Relaxed structures: Fm-3m Pt(100) on I4/mmm SrGa4(112)

5 cells of Pt(100) on 1 of SrGa4(112), with [031] along [11-1]; the film is strained by +0.1% and −0.9% in the plane and +0.8% along its normal. The learned potential PET-MAD placed the film on the substrate, for up to three pairs of terminations. DFT then relaxed up to 6 Å on each side of the interface, with the rest of the substrate held and the rest of the film rigid, and the same atoms of each slab alone.

The interface (Ga20Pt30Sr5), relaxed in r2SCAN+rVV10:
55
Lattice="6.1659 0 0 0 6.2299 0 0 0 38.4" pbc="T T F"
Ga 1.331 3.114 7.556
Sr 0.036 0 7.932
Ga 3.107 1.347 7.957
Ga 3.106 4.88 7.953
Ga 5.002 3.116 8.326
Ga 2.545 6.225 10.182
Ga 4.502 1.644 10.61
Ga 4.503 4.585 10.611
Sr 1.429 3.112 10.781
Ga 0.278 6.229 11.282
Ga 4.097 3.115 12.761
Sr 3.019 0 13.393
Ga 6.102 1.558 13.393
Ga 6.102 4.672 13.393
Ga 1.94 3.115 14.024
Ga 5.605 6.206 15.419
Ga 1.502 1.471 15.996
Ga 1.507 4.714 16.04
Sr 4.543 3.103 16.153
Ga 3.509 0.024 16.857
Ga 1.275 3.002 18.034
Sr 0.149 6.199 18.568
Ga 3.138 4.64 18.899
Ga 3.18 1.407 19.248
Ga 5.397 3.036 19.447
Pt 1.227 2.219 20.748
Pt 2.365 5.923 20.895
Pt 4.896 0.969 21.035
Pt 3.604 3.483 21.085
Pt 6.108 4.734 21.146
Pt 0.58 0.385 23.016
Pt 2.978 1.614 23.01
Pt 1.793 4.102 23.041
Pt 5.513 2.824 23.057
Pt 4.238 5.383 23.052
Pt 4.867 0.997 25.004
Pt 1.174 2.236 25.012
Pt 3.64 3.485 24.999
Pt 6.106 4.733 25.001
Pt 2.407 5.981 25.002
Pt 0.556 0.37 26.959
Pt 3.022 1.616 26.959
Pt 5.489 2.862 26.959
Pt 1.789 4.108 26.959
Pt 4.256 5.354 26.959
Pt 4.872 0.992 28.932
Pt 1.173 2.238 28.932
Pt 3.639 3.483 28.932
Pt 6.106 4.729 28.932
Pt 2.406 5.975 28.932
Pt 0.555 0.369 30.857
Pt 3.021 1.615 30.857
Pt 5.487 2.861 30.857
Pt 1.788 4.107 30.857
Pt 4.254 5.353 30.857

The strained slab of Fm-3m Pt(100) alone (Pt30), relaxed in r2SCAN+rVV10:
30
Lattice="6.1659 0 0 0 6.2299 0 0 0 23.04" pbc="T T F"
Pt 4.895 0.998 6.639
Pt 1.195 2.244 6.64
Pt 3.661 3.49 6.639
Pt 6.128 4.736 6.639
Pt 2.429 5.982 6.64
Pt 0.579 0.373 8.56
Pt 3.045 1.619 8.56
Pt 5.512 2.865 8.56
Pt 1.812 4.111 8.56
Pt 4.278 5.358 8.56
Pt 4.894 0.998 10.533
Pt 1.195 2.243 10.533
Pt 3.661 3.489 10.533
Pt 6.128 4.735 10.533
Pt 2.428 5.981 10.533
Pt 0.581 0.376 12.503
Pt 3.047 1.622 12.503
Pt 5.514 2.868 12.503
Pt 1.814 4.114 12.503
Pt 4.28 5.36 12.503
Pt 4.897 0.998 14.477
Pt 1.198 2.244 14.477
Pt 3.664 3.49 14.477
Pt 6.13 4.736 14.477
Pt 2.431 5.982 14.477
Pt 0.58 0.376 16.401
Pt 3.046 1.622 16.401
Pt 5.512 2.868 16.401
Pt 1.813 4.114 16.401
Pt 4.279 5.36 16.401
